Relaxed surfaces of CsLiCa2Re2O10 (Cmcm)

Miller indices refer to the conventional cell with roughly a = 5.5 Å, b = 34.1 Å, c = 5.5 Å. A slab's termination, or an adsorbate's site, needn't be the most stable one. Unless it was free, the lattice is the bulk crystal's, which may come from another functional.

A (010) slab (4 Ca, 2 Cs, 2 Li, 20 O and 4 Re atoms), relaxed in r2SCAN:
32
Lattice="5.4486 0 0 0 5.4926 0 0 0 31.5402" pbc="T T F"
O 0 4.119 8.191
Cs 2.724 1.373 8.472
Re 0 4.119 9.927
O 1.233 2.885 10.474
O 4.216 2.885 10.474
O 1.233 5.354 10.474
O 4.216 5.354 10.474
Ca 0 1.373 11.903
Ca 2.724 4.119 11.917
O 1.481 0.127 13.335
O 3.968 0.127 13.335
O 1.481 2.619 13.335
O 3.968 2.619 13.335
Re 2.724 1.373 13.877
Li 0 4.119 14.032
O 2.724 1.373 15.592
O 0 4.119 15.948
Li 2.724 1.373 17.508
Re 0 4.119 17.663
O 1.243 2.874 18.205
O 4.205 2.874 18.205
O 1.243 5.365 18.205
O 4.205 5.365 18.205
Ca 0 1.373 19.623
Ca 2.724 4.119 19.638
O 1.491 0.138 21.066
O 3.957 0.138 21.066
O 1.491 2.608 21.066
O 3.957 2.608 21.066
Re 2.724 1.373 21.613
Cs 0 4.119 23.068
O 2.724 1.373 23.349

A (041) slab (12 Ca, 6 Cs, 6 Li, 60 O and 12 Re atoms), relaxed in r2SCAN:
96
Lattice="5.4486 0 0 -2.7243 20.6767 0 0 0 29.8607" pbc="T T F"
Cs 2.724 18.364 8.22
O 1.462 0.192 8.373
O 3.987 0.192 8.373
Ca 0 1.839 9.135
Li 0 8.196 9.157
O 1.458 9.408 9.312
O 3.99 9.408 9.312
O 0 6.361 9.421
O 0 15.797 9.45
O 1.219 3.771 9.629
O 4.229 3.771 9.629
Re 2.724 0.138 9.661
Ca 0 11.201 9.69
O -1.23 13.195 9.807
O 1.23 13.195 9.807
O 0 19.172 10.243
Re 0 4.912 10.369
Re 0 14.38 10.451
Re 2.724 9.623 10.608
O 1.514 1.109 10.681
O 3.934 1.109 10.681
Ca 2.724 3.179 11.344
O 1.493 10.78 11.374
O 3.955 10.78 11.374
O 2.724 8.185 11.544
O 1.251 5.118 11.702
O 4.197 5.118 11.702
Ca 2.724 12.838 11.652
O -1.224 14.677 11.793
O 1.224 14.677 11.793
Cs 2.724 17.126 11.959
Li 2.724 6.511 12.556
Cs 0 0.321 13.029
Li 0 11.071 13.005
O 1.49 2.819 13.432
O 3.959 2.819 13.432
Ca 0 4.725 13.696
O -1.477 12.509 13.703
O 1.477 12.509 13.703
O 0 9.324 13.859
Ca 0 14.422 13.872
O 1.243 6.746 14.128
O 4.206 6.746 14.128
O 0 19.055 14.121
O -1.228 16.471 14.373
O 1.228 16.471 14.373
Re 2.724 3.056 14.759
Re 0 7.908 14.831
Re 2.724 12.768 15.029
Re 0 17.62 15.102
O 1.497 4.206 15.488
O 3.952 4.206 15.488
O 2.724 1.621 15.74
O -1.481 13.931 15.732
O 1.481 13.931 15.732
Ca 2.724 6.255 15.989
O 2.724 11.352 16.002
O 1.247 8.168 16.158
O 4.202 8.168 16.158
Ca 2.724 15.951 16.164
O -1.234 17.858 16.429
O 1.234 17.858 16.429
Cs 2.724 20.356 16.831
Li 2.724 9.605 16.856
Li 0 14.165 17.305
Cs 0 3.55 17.902
O 1.5 5.999 18.068
O 3.948 5.999 18.068
Ca 0 7.839 18.208
O -1.473 15.559 18.159
O 1.473 15.559 18.159
O 0 12.491 18.316
O -1.231 9.897 18.487
O 1.231 9.897 18.487
Ca 0 17.498 18.517
O -1.21 19.568 19.18
O 1.21 19.568 19.18
Re 0 11.054 19.253
Re 2.724 6.297 19.41
Re 2.724 15.764 19.491
O 2.724 1.505 19.618
O 1.494 7.482 20.054
O 3.954 7.482 20.054
Ca 2.724 9.476 20.171
O -1.505 16.906 20.232
O 1.505 16.906 20.232
Re 0 20.539 20.2
O 2.724 4.88 20.411
O 2.724 14.315 20.439
O -1.266 11.268 20.548
O 1.266 11.268 20.548
Li 2.724 12.48 20.704
Ca 2.724 18.838 20.726
O -1.263 20.485 21.488
O 1.263 20.485 21.488
Cs 0 2.313 21.641

A (131) slab (12 Ca, 6 Cs, 6 Li, 60 O and 12 Re atoms), relaxed in r2SCAN with the first 36 atoms held:
96
Lattice="7.7367 0 0 -1.9809 18.4531 0 0 0 27.3784" pbc="T T F"
O 0.889 6.086 11.844
O 4.75 11.492 11.798
O 0.881 11.827 11.909
O 4.742 17.233 11.862
O 4.773 5.966 12.205
Li 4.75 13.31 12.4
Re 0.881 13.455 12.448
Ca 2.831 7.381 12.473
Ca 6.699 7.396 12.479
O -0.879 13.968 12.624
O 2.642 13.971 12.613
O 4.758 8.795 12.759
O 4.781 3.247 13.142
O 0.904 8.686 13.089
Cs 0.913 3.526 13.234
O -1.243 16.686 13.512
O 3.006 16.682 13.524
Re 4.781 4.897 13.688
Re 4.75 17.205 13.69
O 3.037 5.416 13.867
O 6.525 5.42 13.855
Cs 2.862 0.123 14.144
O 6.731 0.402 14.237
O 0.89 13.416 14.289
O 4.772 13.307 14.62
O -0.848 8.131 14.765
O 2.673 8.134 14.755
Re 0.913 8.647 14.93
Ca -1.037 14.721 14.905
Ca 2.831 14.706 14.9
Li 4.781 8.792 14.979
O 4.757 16.136 15.173
O 4.789 4.869 15.516
O 0.913 10.275 15.47
O 0.905 16.016 15.534
O 4.781 10.61 15.581
O 4.328 14.829 7.791
Cs 4.652 18.138 8.024
O 0.889 7.334 8.494
O 3.037 1.029 8.562
O 5.802 12.634 8.692
Ca -0.768 8.946 9.04
Ca 2.595 8.856 9.043
Re 4.464 13.645 9.029
O 3.009 12.71 9.11
O 0.862 4.622 9.44
O 0.943 10.154 9.395
O 4.768 9.574 9.463
O -0.674 17.683 9.529
Li 1.311 11.879 9.716
O 2.46 17.667 9.676
Re 2.846 0.03 10.004
Cs 3.904 3.81 10.012
Re 0.859 6.25 10.003
O 2.611 6.79 10.174
O 6.892 6.865 10.185
O 4.721 14.506 10.55
O 0.878 14.458 10.928
O 2.73 1.374 11.132
O 2.975 9.462 11.209
O 6.559 9.49 11.222
Re 4.763 9.849 11.298
Ca -0.972 16.088 11.296
Ca 2.697 16.105 11.338
Li 0.864 9.965 11.414
O 0.845 17.275 11.539
O 0.949 4.827 15.84
Ca 6.834 5.997 16.04
Li 0.93 12.137 15.965
Ca 2.766 6.014 16.082
Re 4.768 12.253 16.08
O 1.045 2.275 16.246
O -1.181 12.64 16.169
O 2.972 12.612 16.157
O 0.916 7.644 16.451
O 4.81 7.596 16.829
O 2.639 15.237 17.194
O -0.817 15.312 17.205
Re 0.929 3.619 17.374
Re 0.935 15.852 17.375
Cs 5.626 18.292 17.366
O 7.07 4.435 17.702
Li 0.483 10.223 17.662
O 2.468 4.419 17.85
O 4.763 12.528 17.915
O 0.932 17.48 17.939
O 0.851 11.948 17.983
Re 5.066 8.456 18.35
O 6.522 9.392 18.269
Ca -0.801 13.246 18.336
Ca 2.562 13.156 18.339
O 3.729 9.468 18.686
O 0.738 2.619 18.817
O 0.905 14.768 18.884
Cs 4.878 3.964 19.354
O 5.203 7.273 19.588

A (151) slab (16 Ca, 8 Cs, 8 Li, 80 O and 16 Re atoms), relaxed in r2SCAN with the first 64 atoms held:
128
Lattice="7.7367 0 0 1.8563 20.0092 0 0 0 31.9735" pbc="T T F"
O 2.927 14.415 13.122
O 6.448 14.42 13.112
O 8.563 11.071 13.262
Re 4.687 14.892 13.379
O 0.676 3.046 13.46
O 4.924 3.039 13.471
Li 8.556 15.026 13.453
O 4.711 10.887 13.595
O 4.665 19.697 13.624
Re 6.668 3.523 13.731
O 8.547 19.529 13.929
O 4.719 8.042 14.017
Ca 2.769 12.228 14.118
Ca 6.637 12.243 14.126
Cs 0.85 8.3 14.158
O 4.687 16.393 14.208
Cs 2.8 4.787 14.429
O 8.556 16.702 14.379
Ca 4.75 0.844 14.461
Ca 0.881 0.858 14.469
O 6.668 5.044 14.571
O 4.696 13.567 14.658
Re 4.719 9.564 14.856
O 6.676 2.2 14.992
O 8.578 13.398 14.963
O 2.974 10.041 15.127
O 6.463 10.047 15.116
Li 4.687 18.07 15.134
Re 8.556 18.204 15.208
O 2.823 2.016 15.325
O 2.579 18.681 15.465
O 6.796 18.676 15.475
O 6.827 12.545 16.509
O 2.61 12.55 16.499
O 4.726 9.201 16.649
O 4.575 1.176 16.846
Re 8.587 13.023 16.766
Li 4.719 13.156 16.84
O 1.087 1.17 16.858
O 0.874 9.018 16.981
O 8.564 17.828 17.011
Re 2.831 1.653 17.117
O 4.71 17.66 17.315
O 0.881 6.173 17.403
Cs 4.75 6.43 17.545
Ca 2.8 10.373 17.512
Ca 6.668 10.359 17.504
O 8.587 14.524 17.595
Cs 6.699 2.918 17.815
O 4.719 14.833 17.765
Ca 2.769 18.984 17.848
Ca 6.637 18.998 17.855
O 2.831 3.175 17.957
O 8.596 11.697 18.045
Re 0.881 7.694 18.243
O 4.741 11.529 18.349
O 2.839 0.33 18.379
O 2.626 8.178 18.502
O 6.874 8.172 18.514
Li 8.587 16.2 18.52
Re 4.719 16.334 18.594
O 6.723 0.146 18.711
O 2.958 16.806 18.861
O 6.479 16.812 18.851
O 8.747 17.895 8.677
O 2.994 6.878 9.278
Cs 6.742 6.51 9.378
O 7.109 16.029 9.479
O 1.3 4.885 9.828
O 2.568 16.145 9.751
O 4.442 4.894 10.021
Re 8.621 16.818 10.01
O 8.54 12.704 10.132
Li 4.258 16.762 10.424
Re 2.827 5.587 10.467
O 2.765 1.42 10.585
O 8.505 9.872 10.702
Ca 6.817 14.231 10.839
Ca 2.565 14.153 10.867
O 4.659 18.576 10.985
Cs 3.884 9.32 11.06
Ca 1.038 2.906 11.201
Ca 4.558 2.898 11.219
O 8.436 17.985 11.289
Re 8.503 11.435 11.452
O 4.686 15.148 11.522
O 8.579 15.322 11.456
O 2.792 4.074 11.713
O 2.539 11.915 11.696
O 6.786 11.965 11.725
Re 2.813 0.074 11.82
O 6.671 3.727 11.875
O 2.667 6.66 11.854
O 1.016 0.541 12.077
O 4.55 0.578 12.057
Li 8.919 19.526 12.093
O 2.999 10.639 19.917
O 6.534 10.676 19.897
Li 8.224 11.7 19.881
O 4.883 4.557 20.12
O 0.879 7.49 20.099
Re 4.736 11.143 20.153
O 2.62 19.261 20.248
O 4.758 7.143 20.26
O 6.867 19.311 20.278
O 8.563 15.904 20.518
O 4.72 16.078 20.452
Re 8.639 19.791 20.522
O 8.706 13.242 20.685
Ca 2.991 8.319 20.754
Ca 6.512 8.311 20.772
Cs 3.665 1.897 20.913
O 4.747 12.651 20.989
Ca 2.589 16.995 21.134
Ca 6.84 17.074 21.107
O 6.782 1.345 21.272
O 4.784 9.797 21.388
Re 4.723 5.63 21.507
Li 5.148 14.465 21.55
O 8.603 18.522 21.841
O 3.107 6.323 21.953
Re 8.522 14.409 21.963
O 6.249 6.332 22.146
O 6.838 15.081 22.222
O 2.297 15.198 22.494
Cs 0.808 4.707 22.596
O 4.556 4.339 22.696
O 8.396 13.331 23.297
